Relaxed structures from a DFT study of HF adsorbed on Mo(321)

They can include metastable forms and reference structures, such as a clean host or a free molecule. Learned potentials proposed many of the starting structures, and made any amorphous part.

A slab (FHMo66), relaxed in rev-vdW-DF2 with the first 30 atoms held:
68
Lattice="9.9571 0 0 -1.9914 11.1768 0 0 0 25" pbc="T T F"
Mo 0 0 6
Mo 7.966 1.863 6
Mo 5.974 3.726 6
Mo 3.983 5.588 6
Mo 1.991 7.451 6
Mo 0 9.314 6
Mo 2.987 0.532 6.841
Mo 0.996 2.395 6.841
Mo 8.961 4.258 6.841
Mo 6.97 6.121 6.841
Mo 4.978 7.983 6.841
Mo 2.987 9.846 6.841
Mo 5.974 1.065 7.683
Mo 3.983 2.927 7.683
Mo 1.991 4.79 7.683
Mo 0 6.653 7.683
Mo 7.966 8.516 7.683
Mo 5.974 10.379 7.683
Mo 8.961 1.597 8.525
Mo 6.97 3.46 8.525
Mo 4.978 5.322 8.525
Mo 2.987 7.185 8.525
Mo 0.996 9.048 8.525
Mo -0.996 10.911 8.525
Mo 3.983 0.266 9.366
Mo 1.991 2.129 9.366
Mo 0 3.992 9.366
Mo 7.966 5.854 9.366
Mo 5.974 7.717 9.366
Mo 3.983 9.58 9.366
Mo 6.992 0.786 10.213
Mo 5.001 2.651 10.216
Mo 3.009 4.516 10.217
Mo 1.018 6.377 10.216
Mo -0.974 8.238 10.217
Mo 6.991 10.099 10.217
Mo 0.039 1.301 11.071
Mo 8.006 3.166 11.07
Mo 6.014 5.03 11.07
Mo 4.026 6.893 11.073
Mo 2.033 8.754 11.071
Mo 0.041 10.615 11.069
Mo 3.029 1.843 11.901
Mo 1.032 3.703 11.907
Mo -0.957 5.561 11.905
Mo 7.002 7.428 11.911
Mo 5.021 9.288 11.91
Mo 3.02 11.158 11.901
Mo 7.985 0.517 12.765
Mo 6.003 2.384 12.771
Mo 4.01 4.242 12.77
Mo 2.021 6.105 12.772
Mo 0.028 7.962 12.774
Mo 7.99 9.826 12.775
Mo 0.965 1.08 13.483
Mo 8.933 2.94 13.495
Mo 6.943 4.804 13.482
Mo 4.952 6.683 13.492
Mo 2.971 8.535 13.482
Mo 0.961 10.395 13.481
Mo 3.955 1.578 14.22
Mo 1.972 3.432 14.222
Mo -0.016 5.288 14.223
Mo 7.95 7.149 14.224
Mo 3.93 10.904 14.203
Mo 6.008 9.018 14.262
H 6.953 11.108 15.348
F 6.641 10.477 16.045

A slab (FHMo66), relaxed in rev-vdW-DF2 with the first 30 atoms held:
68
Lattice="9.9571 0 0 -1.9914 11.1768 0 0 0 25" pbc="T T F"
Mo 0 0 6
Mo 7.966 1.863 6
Mo 5.974 3.726 6
Mo 3.983 5.588 6
Mo 1.991 7.451 6
Mo 0 9.314 6
Mo 2.987 0.532 6.841
Mo 0.996 2.395 6.841
Mo 8.961 4.258 6.841
Mo 6.97 6.121 6.841
Mo 4.978 7.983 6.841
Mo 2.987 9.846 6.841
Mo 5.974 1.065 7.683
Mo 3.983 2.927 7.683
Mo 1.991 4.79 7.683
Mo 0 6.653 7.683
Mo 7.966 8.516 7.683
Mo 5.974 10.379 7.683
Mo 8.961 1.597 8.525
Mo 6.97 3.46 8.525
Mo 4.978 5.322 8.525
Mo 2.987 7.185 8.525
Mo 0.996 9.048 8.525
Mo -0.996 10.911 8.525
Mo 3.983 0.266 9.366
Mo 1.991 2.129 9.366
Mo 0 3.992 9.366
Mo 7.966 5.854 9.366
Mo 5.974 7.717 9.366
Mo 3.983 9.58 9.366
Mo 6.993 0.787 10.218
Mo 5.002 2.652 10.215
Mo 3.009 4.515 10.218
Mo 1.018 6.378 10.216
Mo -0.976 8.239 10.216
Mo 6.99 10.101 10.217
Mo 0.039 1.3 11.073
Mo 8.005 3.164 11.069
Mo 6.013 5.031 11.069
Mo 4.024 6.894 11.074
Mo 2.03 8.755 11.064
Mo 0.04 10.615 11.069
Mo 3.026 1.84 11.908
Mo 1.032 3.703 11.905
Mo -0.957 5.564 11.904
Mo 7.007 7.435 11.909
Mo 5.02 9.29 11.91
Mo 3.019 11.154 11.904
Mo 7.992 0.507 12.77
Mo 6.005 2.382 12.771
Mo 4.009 4.241 12.771
Mo 2.023 6.107 12.776
Mo 0.03 7.966 12.771
Mo 7.995 9.828 12.777
Mo 0.965 1.086 13.484
Mo 8.93 2.942 13.482
Mo 6.941 4.81 13.479
Mo 4.952 6.679 13.486
Mo 2.954 8.537 13.487
Mo 0.966 10.395 13.485
Mo 3.962 1.575 14.226
Mo 1.972 3.436 14.22
Mo -0.015 5.293 14.221
Mo 7.956 7.158 14.221
Mo 3.933 10.906 14.203
Mo 5.988 8.992 14.262
H 4.329 8.65 16.001
F 5.145 8.832 16.517

A slab (FHMo66), relaxed in rev-vdW-DF2 with the first 30 atoms held:
68
Lattice="9.9571 0 0 -1.9914 11.1768 0 0 0 25" pbc="T T F"
Mo 0 0 6
Mo 7.966 1.863 6
Mo 5.974 3.726 6
Mo 3.983 5.588 6
Mo 1.991 7.451 6
Mo 0 9.314 6
Mo 2.987 0.532 6.841
Mo 0.996 2.395 6.841
Mo 8.961 4.258 6.841
Mo 6.97 6.121 6.841
Mo 4.978 7.983 6.841
Mo 2.987 9.846 6.841
Mo 5.974 1.065 7.683
Mo 3.983 2.927 7.683
Mo 1.991 4.79 7.683
Mo 0 6.653 7.683
Mo 7.966 8.516 7.683
Mo 5.974 10.379 7.683
Mo 8.961 1.597 8.525
Mo 6.97 3.46 8.525
Mo 4.978 5.322 8.525
Mo 2.987 7.185 8.525
Mo 0.996 9.048 8.525
Mo -0.996 10.911 8.525
Mo 3.983 0.266 9.366
Mo 1.991 2.129 9.366
Mo 0 3.992 9.366
Mo 7.966 5.854 9.366
Mo 5.974 7.717 9.366
Mo 3.983 9.58 9.366
Mo 6.993 0.789 10.215
Mo 5.001 2.652 10.217
Mo 3.01 4.515 10.216
Mo 1.015 6.377 10.216
Mo -0.976 8.238 10.217
Mo 6.993 10.101 10.218
Mo 0.04 1.301 11.069
Mo 8.005 3.168 11.069
Mo 6.015 5.031 11.075
Mo 4.021 6.892 11.064
Mo 2.031 8.752 11.069
Mo 0.039 10.614 11.072
Mo 3.023 1.84 11.905
Mo 1.035 3.701 11.904
Mo -0.959 5.572 11.909
Mo 7.012 7.428 11.91
Mo 5.011 9.292 11.904
Mo 3.026 11.154 11.908
Mo 7.996 0.519 12.771
Mo 6.001 2.378 12.771
Mo 4.014 4.244 12.776
Mo 2.021 6.103 12.771
Mo 0.03 7.965 12.777
Mo 7.992 9.821 12.77
Mo 0.964 1.079 13.482
Mo 8.933 2.947 13.479
Mo 6.943 4.816 13.486
Mo 4.946 6.675 13.487
Mo 2.957 8.532 13.485
Mo 0.965 10.4 13.484
Mo 3.963 1.573 14.22
Mo 1.976 3.43 14.221
Mo -0.009 5.295 14.221
Mo 5.924 9.044 14.202
Mo 3.962 10.889 14.226
Mo 7.98 7.13 14.262
H 6.324 6.796 16.004
F 7.141 6.973 16.52
